Relaxed structures from a DFT study of one N2 molecule in hydrogenated amorphous silicon carbonitride (SiCN:H) with 21% H (modelled as Si46N32C26H28)

They can include metastable forms, forms that only their symmetry keeps from distorting, and reference structures, such as a clean host or a free molecule. Many lattices were held, and may come from another functional. Learned potentials proposed many of the starting structures, and made any amorphous part.

A cell of the film with one added N2 (26 C, 28 H, 34 N and 46 Si atoms), relaxed in r2SCAN+rVV10:
134
Lattice="11.3335 0.0023 -0.0803 0.0021 11.3326 0.0532 -0.0801 0.0533 11.3846" pbc="T T T"
N 5.514 7.248 0.041
C 6.982 3.189 0.142
N 6.6 7.447 0.193
N 0.352 1.226 0.294
H 0.041 5.25 0.331
Si 3.286 4.604 0.649
H 6.885 4.121 0.699
H 4.772 4.601 0.743
Si 10.412 4.248 0.77
H 2.69 10.931 0.82
C 2.605 2.934 1.047
H 8.308 5.626 1.033
N 7.101 0.048 1.246
N 4.915 1.443 1.336
N 9.245 1.456 1.32
Si 6.546 1.772 1.423
C 9.889 9.963 1.431
H 1.655 3.218 1.536
Si 10.913 1.515 1.703
C 8.978 5.044 1.675
Si 8.704 11.218 1.927
N 11.126 3.26 1.99
H 1.565 5.76 2.041
C 2.617 5.476 2.195
H 10.297 9.316 2.214
Si 3.736 2.205 2.316
H 9.496 5.8 2.302
H 3.16 6.405 2.425
H 6.473 8.269 2.458
H 1.965 0.647 2.834
N 7.054 2.598 2.813
N 2.97 0.793 2.9
H 8.178 8.339 2.896
Si 8.039 4.108 3.031
H 6.043 5.358 2.98
C 7.159 8.35 3.307
H 2.312 8.564 3.315
C 11.196 1.044 3.56
N 4.216 3.365 3.638
Si 10.911 2.986 3.668
C 8.302 11.272 3.738
Si 2.755 4.419 3.838
C 6.724 5.148 3.833
N 4.938 10.014 3.921
Si 7.881 1.788 4.125
Si 6.768 10.027 4.087
Si 3.768 11.335 4.246
C 9.136 3.23 4.285
N 2.505 8.529 4.316
Si 10.12 11.064 4.443
C 1.321 3.37 4.541
Si 6.911 6.962 4.539
Si 5.688 3.688 4.676
H 4.658 1.012 4.806
H 2.427 6.499 4.764
Si 4.203 8.695 4.834
N 10.864 9.451 4.854
Si 1.206 1.436 4.979
N 2.936 5.65 5.053
N 5.223 7.262 5.093
N 6.738 2.272 5.418
Si 1.325 9.316 5.437
C 2.251 11.204 5.386
N 8.317 7.274 5.619
Si 9.841 8.264 5.82
N 6.923 10.127 5.812
N 10.496 4.788 5.936
N 9.684 0.239 5.979
Si 9.016 3.955 6.019
Si 4.308 6.049 5.978
H 10.894 7.272 5.988
Si 0.643 3.888 6.23
N 5.143 4.566 6.162
H 10.588 5.623 6.503
C 4.073 9.303 6.535
C 0.471 2.054 6.645
Si 8.377 10.614 6.602
H 3.314 3.118 6.737
N 7.771 4.929 6.866
N 1.515 8.534 6.944
Si 5.67 10.076 7
Si 3.069 10.845 7
Si 10.192 1.469 7.073
Si 7.374 1.927 7.066
N 8.954 2.629 7.097
Si 8.398 6.479 7.212
H 1.589 5.848 7.403
C 9.149 9.134 7.386
Si 6.232 4.394 7.486
H 9.818 6.472 7.601
N 3.839 6.667 7.638
Si 3.041 8.302 7.639
N 7.704 0.328 7.693
C 1.192 4.884 7.728
C 4.632 0.073 7.824
C 3.177 2.757 7.761
H 10.09 9.405 7.935
Si 1.649 1.693 8.027
C 6.24 2.739 8.165
H 0.245 5.102 8.246
Si 4.637 1.815 8.337
C 1.773 11.183 8.313
N 6.202 9.266 8.456
N 7.729 7.048 8.687
C 10.322 0.832 8.843
Si 7.827 8.748 8.777
Si 0.122 10.782 8.849
Si 2.215 3.945 8.924
Si 8.66 0.165 9.138
N 5.599 4.954 9.113
Si 4.167 5.825 9.062
H 6.949 6.551 9.105
N 3.351 9.053 9.325
Si 4.873 10.021 9.255
H 7.11 1.658 9.539
C 1.284 2.552 9.651
Si 5.915 3.28 9.937
Si 2.135 10.199 9.926
N 4.617 2.094 10.087
C 8.465 9.859 10.14
C 7.758 1.165 10.245
Si 10.965 2.084 10.169
C 2.879 5.267 10.22
H 2.028 5.966 10.179
N 0.365 9.793 10.194
N 5.424 10.72 10.709
N 9.862 3.295 10.763
Si 7.099 10.946 11.047
C 2.764 0.081 11.147
H 10.226 7.904 11.102
Si 4.459 0.753 11.192
Si 1.872 1.722 11.229
Si 10.085 9.385 11.155
Si 8.513 2.376 11.324

A cell of the film with one added N2 (26 C, 28 H, 34 N and 46 Si atoms), relaxed in r2SCAN+rVV10:
134
Lattice="11.3335 0.0023 -0.0803 0.0021 11.3326 0.0532 -0.0801 0.0533 11.3846" pbc="T T T"
C 6.926 3.211 0.135
H 10.316 8.058 0.116
N 0.319 1.192 0.206
H 0.272 5.022 0.407
Si 2.728 4.593 0.598
H 6.831 4.153 0.687
Si 10.498 4.099 0.821
H 2.659 10.945 0.81
C 2.527 2.885 1.049
H 8.454 5.575 1.015
N 4.469 8.236 1.124
N 3.379 8.457 1.079
N 7.049 0.032 1.272
N 4.885 1.451 1.325
N 9.171 1.545 1.35
Si 6.513 1.792 1.421
C 10.168 10.441 1.444
Si 10.853 1.137 1.647
H 1.546 3.05 1.645
C 9.084 4.986 1.693
N 11.2 3.061 1.968
Si 8.631 11.325 1.968
C 2.605 5.467 2.249
H 10.551 9.723 2.187
Si 3.717 2.195 2.321
H 9.591 5.728 2.344
H 1.701 6.096 2.276
H 3.438 6.169 2.396
H 6.619 8.217 2.422
N 7.022 2.592 2.826
H 1.948 0.651 2.875
N 2.962 0.769 2.891
Si 8.069 4.073 3.031
H 6.076 5.348 2.979
H 8.268 8.313 3.053
C 7.207 8.326 3.341
H 2.312 8.539 3.332
C 11.194 0.936 3.598
Si 10.916 2.843 3.624
N 4.203 3.361 3.621
C 6.751 5.127 3.834
C 8.276 11.26 3.769
Si 2.729 4.371 3.887
N 4.937 9.98 3.935
Si 7.856 1.772 4.137
Si 6.759 9.998 4.11
Si 3.765 11.307 4.245
C 9.147 3.172 4.274
N 2.501 8.488 4.333
C 1.304 3.309 4.54
Si 10.109 11.004 4.492
Si 6.909 6.931 4.574
Si 5.689 3.676 4.678
H 4.657 0.989 4.793
H 2.406 6.459 4.803
Si 4.203 8.653 4.856
N 10.843 9.385 4.88
Si 1.191 1.38 5.004
N 2.926 5.614 5.081
N 5.214 7.216 5.112
N 6.72 2.247 5.419
C 2.256 11.167 5.393
Si 1.323 9.271 5.457
N 8.305 7.241 5.672
N 6.928 10.079 5.835
N 10.479 4.756 5.938
Si 9.833 8.211 5.877
N 9.677 0.173 6.017
Si 9.002 3.921 6.01
Si 4.284 6.015 6.052
H 10.893 7.23 6.062
Si 0.624 3.854 6.219
N 5.135 4.53 6.161
H 10.567 5.577 6.526
C 4.076 9.271 6.548
C 0.451 2.022 6.647
Si 8.369 10.562 6.648
H 3.324 3.075 6.716
N 7.751 4.884 6.877
N 1.524 8.505 6.966
Si 5.67 10.038 7.021
Si 3.067 10.804 7.009
Si 10.173 1.438 7.07
Si 7.357 1.889 7.066
N 8.935 2.589 7.08
Si 8.379 6.424 7.26
H 1.604 5.825 7.361
C 9.147 9.093 7.443
Si 6.199 4.35 7.508
H 9.801 6.409 7.641
N 7.689 0.293 7.716
C 3.175 2.721 7.741
C 1.207 4.868 7.701
N 3.856 6.642 7.702
Si 3.058 8.252 7.655
C 4.624 0.037 7.835
Si 1.639 1.685 8.016
H 10.09 9.368 7.986
C 6.232 2.681 8.16
H 0.27 5.092 8.236
Si 4.628 1.783 8.331
C 1.752 11.17 8.305
N 6.213 9.252 8.49
N 7.729 7.01 8.744
C 10.296 0.824 8.835
Si 7.827 8.71 8.835
Si 0.1 10.782 8.831
Si 2.256 3.95 8.895
N 5.596 4.889 9.102
Si 8.64 0.164 9.162
H 6.976 6.496 9.196
Si 4.356 6.061 9.284
N 3.325 9.065 9.322
Si 4.864 9.999 9.269
H 7.085 1.64 9.557
C 1.272 2.564 9.619
Si 5.884 3.288 9.903
Si 2.125 10.203 9.911
N 4.589 2.089 10.078
Si 10.945 2.092 10.127
H 2.142 6.039 10.14
H 4.848 7.168 10.125
C 2.892 5.221 10.221
N 0.341 9.806 10.196
C 8.474 9.853 10.202
C 7.743 1.169 10.273
N 5.41 10.718 10.717
N 9.855 3.299 10.752
C 2.749 0.078 11.134
Si 7.078 10.948 11.068
Si 4.438 0.757 11.178
Si 1.83 1.693 11.177
Si 10.165 9.567 11.198
Si 8.481 2.422 11.325

A cell of the film with one added N2 (26 C, 28 H, 34 N and 46 Si atoms), relaxed in r2SCAN+rVV10:
134
Lattice="11.3335 0.0023 -0.0803 0.0021 11.3326 0.0532 -0.0801 0.0533 11.3846" pbc="T T T"
C 6.952 3.183 0.142
N 0.334 1.199 0.28
H 0.151 5.149 0.371
Si 2.819 4.584 0.611
N 1.827 7.809 0.554
H 6.864 4.122 0.697
Si 10.442 4.192 0.794
H 2.688 10.917 0.809
H 8.359 5.602 1.029
C 2.568 2.881 1.06
N 7.093 0.037 1.254
N 4.908 1.433 1.336
N 9.23 1.466 1.334
N 1.803 8.603 1.334
Si 6.542 1.76 1.424
C 9.933 10.02 1.427
Si 10.903 1.44 1.706
H 1.634 3.098 1.663
C 9.018 5.023 1.687
Si 8.695 11.22 1.934
N 11.162 3.198 2.001
H 10.333 9.361 2.206
Si 3.753 2.182 2.339
C 2.608 5.446 2.259
H 9.524 5.776 2.326
H 1.603 5.899 2.258
H 3.301 6.287 2.404
H 6.513 8.213 2.431
H 1.962 0.633 2.845
N 7.06 2.579 2.812
N 2.97 0.776 2.903
H 8.199 8.298 2.95
Si 8.05 4.083 3.037
H 6.047 5.334 2.995
C 7.162 8.312 3.313
H 2.334 8.598 3.352
C 11.196 1.003 3.574
N 4.224 3.348 3.645
Si 10.916 2.937 3.682
C 8.302 11.246 3.745
C 6.733 5.122 3.843
Si 2.765 4.375 3.907
N 4.931 9.974 3.927
Si 7.88 1.764 4.127
Si 6.762 9.993 4.09
Si 3.768 11.3 4.249
C 9.143 3.206 4.291
N 2.508 8.482 4.349
Si 10.121 11.023 4.458
C 1.322 3.337 4.561
Si 6.901 6.933 4.564
Si 5.7 3.675 4.708
H 4.665 0.98 4.794
H 2.435 6.467 4.805
Si 4.207 8.655 4.864
N 10.864 9.41 4.868
Si 1.206 1.401 4.998
N 2.948 5.62 5.095
N 5.222 7.222 5.131
N 6.736 2.246 5.414
C 2.254 11.174 5.39
Si 1.329 9.272 5.462
N 8.311 7.244 5.64
Si 9.838 8.226 5.842
N 6.924 10.097 5.815
N 9.689 0.2 5.992
Si 9.012 3.935 6.031
N 10.498 4.761 5.963
H 10.896 7.238 6.009
Si 4.302 6.023 6.072
N 5.147 4.533 6.184
Si 0.645 3.868 6.255
H 10.583 5.595 6.534
C 4.077 9.282 6.548
Si 8.378 10.577 6.613
C 0.464 2.033 6.652
H 3.329 3.096 6.742
N 7.764 4.896 6.882
N 1.529 8.503 6.97
Si 5.67 10.054 7.009
Si 3.069 10.814 7.007
Si 10.185 1.445 7.074
Si 7.37 1.893 7.063
N 8.947 2.598 7.09
Si 8.388 6.445 7.236
H 1.628 5.828 7.409
C 9.146 9.101 7.404
Si 6.219 4.356 7.525
H 9.811 6.442 7.616
N 7.704 0.296 7.697
C 1.221 4.873 7.745
N 3.873 6.649 7.719
Si 3.065 8.259 7.661
C 4.628 0.047 7.833
C 3.181 2.729 7.762
Si 1.648 1.686 8.028
H 10.086 9.37 7.955
C 6.244 2.683 8.162
Si 4.638 1.787 8.339
H 0.281 5.103 8.272
C 1.759 11.177 8.301
N 6.204 9.252 8.466
N 7.731 7.021 8.715
C 10.309 0.823 8.844
Si 7.817 8.72 8.796
Si 0.107 10.775 8.83
Si 2.271 3.939 8.928
Si 8.651 0.15 9.146
N 5.623 4.891 9.121
H 6.994 6.495 9.179
Si 4.381 6.065 9.297
N 3.332 9.068 9.322
Si 4.868 9.998 9.264
H 7.109 1.643 9.545
C 1.286 2.547 9.65
Si 5.909 3.277 9.913
Si 2.125 10.203 9.899
N 4.607 2.085 10.09
Si 10.958 2.075 10.157
C 2.934 5.202 10.241
H 2.19 6.026 10.194
H 4.848 7.169 10.16
N 0.349 9.795 10.178
C 8.457 9.843 10.153
C 7.757 1.154 10.257
N 5.419 10.706 10.717
N 9.862 3.288 10.773
C 2.761 0.067 11.138
H 10.227 7.922 11.14
Si 10.09 9.407 11.149
Si 7.091 10.932 11.055
Si 4.456 0.743 11.184
Si 1.85 1.677 11.205
Si 8.5 2.377 11.329

A cell of the film with one added N2 (26 C, 28 H, 34 N and 46 Si atoms), relaxed in r2SCAN+rVV10:
134
Lattice="11.3335 0.0023 -0.0803 0.0021 11.3326 0.0532 -0.0801 0.0533 11.3846" pbc="T T T"
C 6.904 3.187 0.141
H 10.311 8.058 0.115
N 0.311 1.199 0.21
H 0.153 5.115 0.423
Si 2.844 4.56 0.585
H 6.785 4.122 0.698
Si 10.455 4.12 0.814
H 2.663 10.919 0.815
H 8.312 5.425 0.908
C 2.531 2.877 1.053
N 7.048 0.021 1.276
N 4.874 1.431 1.333
N 9.164 1.548 1.357
Si 6.502 1.771 1.428
C 10.167 10.442 1.446
Si 10.846 1.15 1.649
H 1.545 3.087 1.629
C 8.975 4.942 1.635
N 11.187 3.093 1.959
Si 8.631 11.323 1.97
C 2.792 5.473 2.207
H 9.395 5.775 2.217
H 2.002 6.233 2.174
H 10.547 9.725 2.191
Si 3.712 2.179 2.335
H 3.72 6.051 2.354
H 6.559 8.214 2.435
N 7.004 2.571 2.834
H 1.937 0.64 2.883
N 2.951 0.757 2.901
Si 8.036 4.057 3.024
H 6.055 5.342 2.994
N 10.92 7.169 2.974
H 8.235 8.303 3.004
C 7.185 8.318 3.332
H 2.34 8.585 3.329
C 11.191 0.952 3.596
Si 10.911 2.863 3.615
N 4.205 3.341 3.637
N 0.193 6.444 3.648
C 6.737 5.118 3.843
C 8.276 11.256 3.771
Si 2.752 4.385 3.879
N 4.934 9.975 3.937
Si 7.853 1.766 4.143
Si 6.756 9.994 4.112
C 9.137 3.181 4.27
N 2.504 8.5 4.333
Si 3.762 11.3 4.252
C 1.307 3.326 4.528
Si 10.108 11.015 4.496
Si 6.908 6.927 4.576
Si 5.684 3.665 4.691
H 4.657 0.983 4.794
H 2.412 6.456 4.813
Si 4.206 8.652 4.862
N 10.848 9.409 4.907
Si 1.192 1.392 4.997
N 2.942 5.616 5.084
N 5.221 7.218 5.124
N 6.719 2.242 5.428
C 2.254 11.171 5.4
Si 1.329 9.284 5.466
N 8.31 7.243 5.669
N 6.923 10.079 5.838
Si 9.83 8.227 5.893
N 9.662 0.191 6.015
Si 8.996 3.923 6.011
N 10.474 4.755 5.951
Si 4.294 6.015 6.061
H 10.889 7.248 6.088
Si 0.627 3.863 6.215
N 5.135 4.525 6.173
H 10.561 5.579 6.533
C 0.45 2.029 6.642
C 4.076 9.271 6.553
Si 8.363 10.57 6.648
H 3.323 3.063 6.711
N 7.748 4.887 6.878
N 1.528 8.497 6.963
Si 5.668 10.036 7.029
Si 3.067 10.804 7.015
Si 10.171 1.447 7.071
Si 7.356 1.889 7.073
N 8.931 2.594 7.085
Si 8.38 6.425 7.259
H 1.619 5.825 7.363
C 9.142 9.104 7.449
Si 6.201 4.347 7.517
H 9.801 6.413 7.642
N 7.683 0.293 7.722
C 3.173 2.71 7.736
C 1.216 4.869 7.7
N 3.865 6.643 7.708
Si 3.06 8.249 7.659
C 4.624 11.363 7.898
Si 1.635 1.682 8.014
H 10.084 9.382 7.991
C 6.227 2.676 8.166
H 0.281 5.098 8.237
Si 4.623 1.775 8.334
C 1.747 11.166 8.307
N 6.21 9.247 8.496
N 7.731 7.01 8.744
C 10.293 0.827 8.836
Si 7.826 8.71 8.839
Si 0.096 10.785 8.837
Si 2.262 3.941 8.889
N 5.606 4.887 9.111
Si 8.638 0.163 9.165
H 6.983 6.493 9.199
Si 4.367 6.06 9.288
N 3.32 9.058 9.328
Si 4.86 9.988 9.279
H 7.078 1.632 9.563
C 1.272 2.561 9.62
Si 5.875 3.276 9.907
Si 2.121 10.198 9.912
N 4.577 2.078 10.082
Si 10.94 2.098 10.128
C 2.921 5.193 10.212
H 2.16 6.005 10.177
H 4.843 7.162 10.151
N 0.336 9.805 10.198
C 8.472 9.852 10.205
C 7.738 1.161 10.279
N 9.84 3.296 10.746
N 5.406 10.706 10.727
C 2.74 0.065 11.142
Si 7.074 10.94 11.072
Si 4.431 0.743 11.184
Si 1.826 1.686 11.182
Si 10.161 9.566 11.202
Si 8.47 2.418 11.329

A cell of the film with one added N2 (26 C, 28 H, 34 N and 46 Si atoms), relaxed in r2SCAN+rVV10:
134
Lattice="11.3335 0.0023 -0.0803 0.0021 11.3326 0.0532 -0.0801 0.0533 11.3846" pbc="T T T"
Si 8.527 2.372 -0.046
C 6.893 3.214 0.143
N 0.276 1.178 0.224
H 10.243 8.132 0.263
H 0.424 4.858 0.458
Si 2.572 4.596 0.602
H 6.795 4.158 0.693
Si 10.496 4.055 0.849
H 2.642 10.915 0.838
H 8.487 5.584 1.02
C 2.478 2.876 1.071
N 7.006 0.037 1.286
N 4.848 1.453 1.339
N 9.127 1.556 1.371
Si 6.474 1.8 1.431
C 10.129 10.48 1.481
Si 10.809 1.117 1.668
H 1.509 2.998 1.683
C 9.102 4.99 1.707
N 11.162 3.02 2
Si 8.579 11.343 1.993
H 10.504 9.747 2.212
Si 3.679 2.203 2.33
C 2.53 5.482 2.257
H 1.627 6.108 2.332
H 9.602 5.722 2.374
H 3.372 6.187 2.356
H 6.504 8.232 2.434
N 6.986 2.597 2.837
H 1.916 0.65 2.881
N 2.927 0.78 2.919
Si 8.048 4.071 3.04
H 6.045 5.334 2.973
H 8.18 8.307 3.006
C 7.13 8.327 3.332
H 2.282 8.544 3.34
C 11.154 0.917 3.623
N 4.166 3.37 3.626
Si 10.878 2.817 3.653
C 6.72 5.127 3.832
C 8.225 11.26 3.79
Si 2.688 4.375 3.894
N 4.886 9.978 3.958
Si 6.707 9.996 4.127
Si 7.811 1.77 4.152
C 9.11 3.161 4.288
N 2.456 8.478 4.343
Si 3.723 11.308 4.269
C 1.274 3.29 4.547
Si 10.063 10.993 4.511
Si 6.854 6.93 4.569
Si 5.651 3.677 4.681
H 4.612 0.987 4.826
H 2.364 6.459 4.816
Si 4.155 8.645 4.872
N 10.796 9.375 4.891
Si 1.155 1.361 5.018
N 2.878 5.61 5.096
N 5.167 7.207 5.125
N 6.678 2.244 5.431
C 2.215 11.15 5.413
Si 1.279 9.26 5.469
N 8.25 7.243 5.662
N 10.447 4.738 5.943
Si 9.786 8.199 5.881
N 6.881 10.064 5.853
N 9.632 0.159 6.036
Si 8.966 3.91 6.023
Si 4.237 6.007 6.07
H 10.844 7.213 6.05
Si 0.594 3.83 6.218
N 5.093 4.524 6.167
H 10.539 5.559 6.53
C 4.03 9.25 6.57
C 0.413 2.002 6.659
H 3.289 3.047 6.728
Si 8.323 10.549 6.664
N 7.707 4.871 6.877
N 1.477 8.492 6.976
Si 5.624 10.017 7.043
Si 3.025 10.784 7.03
Si 10.134 1.425 7.083
Si 7.317 1.88 7.077
N 8.897 2.578 7.093
Si 8.319 6.419 7.241
H 1.504 5.812 7.396
Si 6.155 4.338 7.515
C 9.105 9.078 7.456
H 9.741 6.404 7.587
N 7.645 0.283 7.732
C 1.169 4.819 7.702
N 3.806 6.625 7.725
Si 3.007 8.233 7.676
C 3.141 2.692 7.752
C 4.584 11.347 7.911
Si 1.602 1.664 8.03
H 10.05 9.357 7.994
C 6.192 2.67 8.171
H 0.213 4.959 8.222
Si 4.594 1.761 8.347
C 1.709 11.148 8.327
N 6.172 9.236 8.514
N 7.686 6.997 8.737
C 10.256 0.812 8.849
Si 2.226 3.924 8.904
Si 7.788 8.696 8.851
Si 0.057 10.768 8.855
N 5.557 4.878 9.111
Si 8.599 0.158 9.175
H 6.948 6.471 9.201
Si 4.309 6.042 9.311
N 3.279 9.047 9.348
Si 4.822 9.979 9.295
H 7.056 1.641 9.57
C 1.24 2.541 9.635
N 0.098 6.929 9.64
Si 5.843 3.28 9.915
Si 2.087 10.193 9.936
N 4.556 2.072 10.093
Si 10.914 2.074 10.141
H 2.109 6.019 10.096
N 10.544 6.481 10.062
C 2.841 5.196 10.228
H 4.795 7.144 10.168
N 0.29 9.809 10.235
C 8.433 9.848 10.221
C 7.711 1.168 10.289
N 5.372 10.705 10.739
N 9.835 3.294 10.772
Si 7.038 10.947 11.084
C 2.713 0.061 11.163
Si 4.401 0.746 11.198
Si 1.791 1.677 11.204
Si 10.114 9.607 11.243

A cell of the film with one added N2 (26 C, 28 H, 34 N and 46 Si atoms), relaxed in r2SCAN+rVV10:
134
Lattice="11.3335 0.0023 -0.0803 0.0021 11.3326 0.0532 -0.0801 0.0533 11.3846" pbc="T T T"
C 6.963 3.193 0.122
H 10.343 8.041 0.098
N 0.353 1.17 0.192
H 0.307 4.996 0.383
N 6.792 7.18 0.403
Si 2.768 4.58 0.569
H 6.868 4.126 0.686
N 6 6.456 0.695
Si 10.541 4.072 0.805
H 2.706 10.909 0.796
C 2.565 2.873 1.028
H 8.529 5.551 0.996
N 7.085 0.015 1.259
N 4.921 1.432 1.312
N 9.207 1.528 1.339
Si 6.549 1.775 1.408
C 10.199 10.421 1.431
Si 10.889 1.119 1.633
H 1.586 3.038 1.626
C 9.138 4.96 1.684
N 11.243 3.035 1.952
Si 8.665 11.309 1.956
C 2.62 5.469 2.209
H 1.667 6.023 2.231
H 10.58 9.702 2.174
Si 3.753 2.186 2.302
H 9.648 5.698 2.336
H 3.4 6.235 2.34
H 6.555 8.266 2.471
N 7.056 2.578 2.812
H 1.982 0.644 2.858
N 2.995 0.766 2.881
Si 8.107 4.058 3.017
H 6.104 5.326 2.974
H 8.252 8.308 2.973
C 7.215 8.33 3.339
H 2.362 8.545 3.306
C 11.227 0.92 3.584
Si 10.952 2.826 3.608
N 4.24 3.356 3.596
C 6.79 5.115 3.821
C 8.309 11.25 3.758
Si 2.765 4.367 3.853
N 4.97 9.978 3.925
Si 7.891 1.76 4.124
Si 6.792 9.999 4.111
Si 3.797 11.303 4.234
C 9.183 3.156 4.26
N 2.537 8.482 4.31
C 1.342 3.299 4.518
Si 10.141 10.992 4.48
Si 6.94 6.922 4.56
Si 5.724 3.664 4.66
H 4.685 0.986 4.786
H 2.444 6.457 4.764
Si 4.238 8.647 4.839
N 10.874 9.375 4.863
Si 1.226 1.369 4.986
N 2.956 5.608 5.044
N 5.246 7.205 5.093
N 6.755 2.236 5.406
Si 1.356 9.262 5.435
C 2.289 11.155 5.379
N 8.339 7.23 5.652
N 6.957 10.074 5.832
N 10.511 4.746 5.917
Si 9.865 8.202 5.86
N 9.709 0.163 6.005
Si 9.035 3.909 5.994
Si 4.31 6.002 6.021
H 10.924 7.221 6.048
N 5.163 4.518 6.14
Si 0.657 3.843 6.197
H 10.602 5.568 6.503
C 4.109 9.259 6.533
C 0.483 2.011 6.627
Si 8.401 10.553 6.639
H 3.358 3.057 6.701
N 7.781 4.873 6.857
N 1.553 8.493 6.941
Si 5.699 10.025 7.015
Si 3.099 10.79 6.996
Si 10.206 1.429 7.055
Si 7.39 1.881 7.055
N 8.968 2.58 7.068
Si 8.412 6.412 7.239
H 1.637 5.807 7.349
C 9.18 9.082 7.429
Si 6.227 4.341 7.49
H 9.832 6.396 7.625
Si 3.085 8.238 7.631
N 7.721 0.285 7.706
C 3.206 2.702 7.725
C 1.236 4.849 7.683
N 3.866 6.62 7.657
C 4.656 11.354 7.882
Si 1.67 1.668 7.997
H 10.124 9.352 7.973
C 6.262 2.674 8.147
H 0.297 5.072 8.215
Si 4.66 1.768 8.32
C 1.781 11.154 8.288
N 6.243 9.235 8.482
N 7.758 6.995 8.723
C 10.328 0.81 8.819
Si 7.86 8.696 8.821
Si 0.13 10.766 8.816
Si 2.28 3.927 8.876
Si 8.674 0.151 9.149
N 5.621 4.885 9.086
Si 4.357 6.04 9.236
H 6.986 6.489 9.151
N 3.35 9.051 9.303
Si 4.892 9.978 9.262
H 7.116 1.627 9.547
C 1.305 2.54 9.603
Si 5.913 3.278 9.892
Si 2.156 10.189 9.893
H 4.777 7.195 10.024
N 4.624 2.071 10.068
Si 10.98 2.07 10.112
H 2.162 6.013 10.113
C 2.913 5.198 10.192
N 0.371 9.79 10.18
C 8.509 9.841 10.185
C 7.774 1.152 10.261
N 9.89 3.277 10.738
N 5.443 10.693 10.711
C 2.784 0.055 11.123
Si 7.112 10.93 11.055
Si 4.474 0.736 11.167
Si 1.865 1.673 11.164
Si 10.193 9.551 11.183
Si 8.516 2.403 11.312
